Relaxed structures: Fm-3m LaH2(111) on Pm-3m TbMg(111)

7 cells of LaH2(111) on 4 of TbMg(111), with [12-3] along [10-1]; the film is strained by +1.4% and +1.4% in the plane and −0.2% along its normal. The learned potential PET-MAD placed the film on the substrate, for up to three pairs of terminations. DFT then relaxed up to 6 Å on each side of the interface, with the rest of the substrate held and the rest of the film rigid, and the same atoms of each slab alone.

The interface (56 H, 28 La, 24 Mg and 24 Tb atoms), relaxed in r2SCAN+rVV10:
132
Lattice="10.7155 0 0 -5.3577 9.2799 0 0 0 38.4" pbc="T T F"
Tb 2.675 4.634 6.872
Tb 8.033 4.634 6.872
Tb -0.004 9.274 6.872
Tb 5.354 9.274 6.872
Mg -0.001 3.09 7.858
Mg 5.357 3.09 7.858
Mg -2.68 7.73 7.858
Mg 2.678 7.73 7.858
Tb 2.679 1.542 8.883
Tb 8.036 1.542 8.883
Tb 0 6.181 8.883
Tb 5.357 6.181 8.883
Mg 2.679 4.638 10.04
Mg 8.036 4.638 10.04
Mg 0 9.278 10.04
Mg 5.357 9.278 10.04
Tb -0.004 3.091 11.136
Tb 5.354 3.091 11.136
Tb -2.682 7.731 11.136
Tb 2.675 7.731 11.136
Mg 2.679 1.547 12.217
Mg 8.037 1.547 12.217
Mg 0 6.187 12.217
Mg 5.358 6.187 12.217
Tb 0 0 13.31
Tb 5.358 0 13.31
Tb -2.679 4.64 13.31
Tb 2.679 4.64 13.31
Mg 5.373 3.079 14.278
Mg 0.054 3.057 14.504
Mg -2.736 7.716 14.515
Mg 2.695 7.801 14.506
Tb 0.004 6.182 15.329
Tb 2.838 1.564 15.451
Tb 7.973 1.689 15.466
Tb 5.292 6.03 15.466
Mg -5.322 9.261 16.515
Mg 0.247 9.106 16.612
Mg 2.365 4.523 16.692
Mg -2.616 4.954 16.676
Tb 5.354 3.118 17.541
Tb 3.211 7.372 17.837
Tb -0.568 2.812 17.861
Tb -2.558 8.348 17.855
Mg 2.36 2.244 18.547
Mg 6.178 6.136 18.549
Mg 0.037 6.172 18.459
Mg 7.508 0.872 18.561
H 3.774 7.392 20.046
H -0.739 2.318 20.07
H -2.882 8.754 20.065
H 3.106 3.287 20.245
H 6.368 0.922 20.338
H 6.754 4.956 20.264
H 0.052 6.154 20.422
La -5.312 9.251 20.702
La 4.006 1.214 21.047
La 0.856 3.941 21.043
La -2.27 6.558 21.041
La 7.704 2.767 21.053
La 4.52 5.2 21.059
La 1.573 7.946 21.067
H 8.54 0.475 21.723
H 1.606 1.649 21.714
H 6.088 7.07 21.718
H 5.407 3.06 21.805
H -1.428 4.421 21.824
H 2.294 5.728 21.826
H -0.705 8.299 21.825
H -5.302 9.247 23.299
H 3.889 1.282 23.451
H 7.706 2.628 23.455
H 0.8 3.923 23.464
H 4.629 5.264 23.456
H -2.261 6.619 23.461
H 1.605 7.924 23.479
La 8.496 0.423 24.197
La 1.585 1.719 24.198
La 6.15 7.05 24.194
La 5.407 3.063 24.25
La -1.483 4.392 24.251
La 2.343 5.708 24.254
La -0.711 8.367 24.254
H 6.171 0.851 25.024
H -0.717 2.177 25.024
H 3.11 3.502 25.024
H 6.937 4.828 25.024
H 0.048 6.154 25.024
H 3.875 7.479 25.024
H -3.014 8.805 25.024
H 8.468 0.409 26.673
H 1.58 1.734 26.673
H 5.407 3.06 26.673
H -1.482 4.386 26.673
H 2.345 5.712 26.673
H 6.172 7.037 26.673
H -0.716 8.363 26.673
La 6.173 0.853 27.473
La -0.716 2.178 27.473
La 3.111 3.504 27.473
La 6.938 4.83 27.473
La 0.049 6.155 27.473
La 3.876 7.481 27.473
La -3.012 8.807 27.473
H 3.873 1.293 28.295
H 7.7 2.618 28.295
H 0.812 3.944 28.295
H 4.639 5.27 28.295
H -2.25 6.595 28.295
H 1.577 7.921 28.295
H -5.311 9.247 28.295
H 6.174 0.845 29.956
H -0.715 2.171 29.956
H 3.112 3.496 29.956
H 6.939 4.822 29.956
H 0.051 6.148 29.956
H 3.878 7.473 29.956
H -3.011 8.799 29.956
La 3.878 1.293 30.642
La 7.705 2.619 30.642
La 0.816 3.944 30.642
La 4.643 5.27 30.642
La -2.245 6.596 30.642
La 1.582 7.922 30.642
La -5.307 9.247 30.642
H 8.47 0.405 31.507
H 1.581 1.731 31.507
H 5.408 3.057 31.507
H -1.48 4.382 31.507
H 2.347 5.708 31.507
H 6.174 7.034 31.507
H -0.715 8.359 31.507

The strained slab of Fm-3m LaH2(111) alone (56 H and 28 La atoms), relaxed in r2SCAN+rVV10:
84
Lattice="10.7155 0 0 -5.3577 9.2799 0 0 0 25.6" pbc="T T F"
H 6.187 0.853 7.141
H -0.702 2.179 7.141
H 3.125 3.505 7.141
H 6.952 4.83 7.141
H 0.064 6.156 7.141
H 3.891 7.482 7.141
H -2.998 8.807 7.141
La 3.892 1.297 8.043
La 7.719 2.623 8.043
La 0.83 3.949 8.043
La 4.657 5.274 8.043
La -2.231 6.6 8.043
La 1.596 7.926 8.043
La -5.293 9.252 8.043
H 8.483 0.413 8.699
H 1.595 1.738 8.699
H 5.422 3.064 8.699
H -1.467 4.39 8.699
H 2.36 5.715 8.699
H 6.187 7.041 8.699
H -0.701 8.367 8.699
H 3.889 1.295 10.374
H 7.716 2.621 10.374
H 0.828 3.946 10.374
H 4.654 5.272 10.374
H -2.234 6.598 10.374
H 1.593 7.924 10.374
H -5.296 9.249 10.374
La 8.48 0.413 11.16
La 1.592 1.739 11.16
La 5.419 3.065 11.16
La -1.47 4.39 11.16
La 2.357 5.716 11.16
La 6.184 7.042 11.16
La -0.704 8.367 11.16
H 6.186 0.854 11.973
H -0.703 2.18 11.973
H 3.124 3.506 11.973
H 6.951 4.832 11.973
H 0.062 6.157 11.973
H 3.889 7.483 11.973
H -2.999 8.809 11.973
H 8.483 0.412 13.622
H 1.594 1.738 13.622
H 5.421 3.064 13.622
H -1.468 4.389 13.622
H 2.36 5.715 13.622
H 6.186 7.041 13.622
H -0.702 8.366 13.622
La 6.187 0.856 14.422
La -0.702 2.182 14.422
La 3.125 3.507 14.422
La 6.952 4.833 14.422
La 0.064 6.159 14.422
La 3.891 7.485 14.422
La -2.998 8.81 14.422
H 3.888 1.296 15.243
H 7.714 2.622 15.243
H 0.826 3.947 15.243
H 4.653 5.273 15.243
H -2.236 6.599 15.243
H 1.591 7.925 15.243
H -5.297 9.25 15.243
H 6.188 0.848 16.905
H -0.7 2.174 16.905
H 3.127 3.5 16.905
H 6.953 4.825 16.905
H 0.065 6.151 16.905
H 3.892 7.477 16.905
H -2.997 8.802 16.905
La 3.892 1.296 17.59
La 7.719 2.622 17.59
La 0.831 3.948 17.59
La 4.658 5.274 17.59
La -2.231 6.599 17.59
La 1.596 7.925 17.59
La -5.292 9.251 17.59
H 8.484 0.409 18.456
H 1.596 1.734 18.456
H 5.423 3.06 18.456
H -1.466 4.386 18.456
H 2.361 5.711 18.456
H 6.188 7.037 18.456
H -0.7 8.363 18.456

The interface (56 H, 28 La, 24 Mg and 24 Tb atoms), relaxed in r2SCAN+rVV10:
132
Lattice="10.7155 0 0 -5.3577 9.2799 0 0 0 38.4" pbc="T T F"
Mg 0 3.088 6.814
Mg 5.358 3.088 6.814
Mg -2.679 7.729 6.814
Mg 2.679 7.729 6.814
Tb 2.679 1.54 7.854
Tb 8.036 1.54 7.854
Tb 0 6.18 7.854
Tb 5.357 6.18 7.854
Mg 2.679 4.634 8.624
Mg 8.037 4.634 8.624
Mg 0 9.274 8.624
Mg 5.358 9.274 8.624
Tb -0.001 3.09 9.862
Tb 5.356 3.09 9.862
Tb -2.68 7.73 9.862
Tb 2.677 7.73 9.862
Mg 2.682 1.546 11.034
Mg 8.04 1.546 11.034
Mg 0.003 6.186 11.034
Mg 5.361 6.186 11.034
Tb 0 0 12.052
Tb 5.358 0 12.052
Tb -2.679 4.64 12.052
Tb 2.679 4.64 12.052
Mg 0 3.093 13.146
Mg 5.358 3.093 13.146
Mg -2.679 7.733 13.146
Mg 2.679 7.733 13.146
Tb 8.079 1.564 14.333
Tb 5.396 6.146 14.304
Tb -0.004 6.187 14.272
Tb 2.708 1.534 14.394
Mg 5.434 0.012 15.221
Mg 2.644 4.642 15.234
Mg -5.306 9.21 15.176
Mg -2.616 4.628 15.342
Tb 2.744 7.724 16.323
Tb 5.293 3.079 16.468
Tb -2.546 7.833 16.508
Tb 0.134 2.92 16.585
Mg 0.099 5.966 17.448
Mg 5.517 6.302 17.501
Mg 7.965 1.592 17.601
Mg 2.853 1.512 18.164
Tb 10.536 0.01 18.268
Tb 0.279 8.838 18.318
Tb 2.989 4.89 18.353
Tb -2.659 4.721 18.484
H 7.257 3.207 20.065
H -2.886 6.345 20.176
H 10.135 0.063 20.414
H 3.712 5.354 20.386
H 0.772 8.244 20.375
H 3.119 1.433 20.563
La 3.072 7.66 20.926
La 5.432 1.197 21.005
La 9.304 2.318 21.004
H 0.042 4.097 20.968
La -0.614 6.311 21.035
La -3.589 8.826 20.962
La 6.06 5.037 21.117
La 2.259 3.565 21.157
H 7.722 0.601 21.8
H -2.248 4.542 21.819
H 5.386 7.243 21.817
H -1.34 8.581 21.82
H 0.849 1.711 21.863
H 4.608 3.267 21.892
H 1.643 5.897 21.86
H 3.156 7.663 23.422
H -3.708 8.952 23.437
H 5.444 1.038 23.452
H 9.301 2.331 23.471
H 6.211 4.993 23.53
H -0.655 6.31 23.489
H 2.379 3.636 23.553
La 7.742 0.586 24.253
La 0.858 1.863 24.31
La 4.702 3.228 24.309
La -2.199 4.551 24.289
La 1.645 5.884 24.293
La 5.454 7.198 24.266
La -1.425 8.509 24.269
H 10.053 0.128 25.07
H 3.164 1.454 25.07
H 6.991 2.78 25.07
H 0.103 4.105 25.07
H 3.93 5.431 25.07
H -2.959 6.757 25.07
H 0.868 8.082 25.07
H 7.757 0.569 26.72
H 0.868 1.895 26.72
H 4.695 3.221 26.72
H -2.193 4.546 26.72
H 1.634 5.872 26.72
H 5.461 7.198 26.72
H -1.428 8.524 26.72
La 10.055 0.128 27.52
La 3.166 1.454 27.52
La 6.993 2.78 27.52
La 0.105 4.105 27.52
La 3.932 5.431 27.52
La -2.957 6.757 27.52
La 0.87 8.082 27.52
H 5.459 1.014 28.341
H 9.286 2.339 28.341
H 2.398 3.665 28.341
H 6.225 4.991 28.341
H -0.664 6.316 28.341
H 3.163 7.642 28.341
H -3.725 8.968 28.341
H 10.049 0.123 30.003
H 3.16 1.449 30.003
H 6.987 2.774 30.003
H 0.099 4.1 30.003
H 3.926 5.426 30.003
H -2.963 6.752 30.003
H 0.864 8.077 30.003
La 5.462 1.01 30.688
La 9.289 2.335 30.688
La 2.401 3.661 30.688
La 6.227 4.987 30.688
La -0.661 6.312 30.688
La 3.166 7.638 30.688
La -3.723 8.964 30.688
H 7.755 0.566 31.554
H 0.866 1.892 31.554
H 4.693 3.217 31.554
H -2.196 4.543 31.554
H 1.631 5.869 31.554
H 5.458 7.194 31.554
H -1.43 8.52 31.554
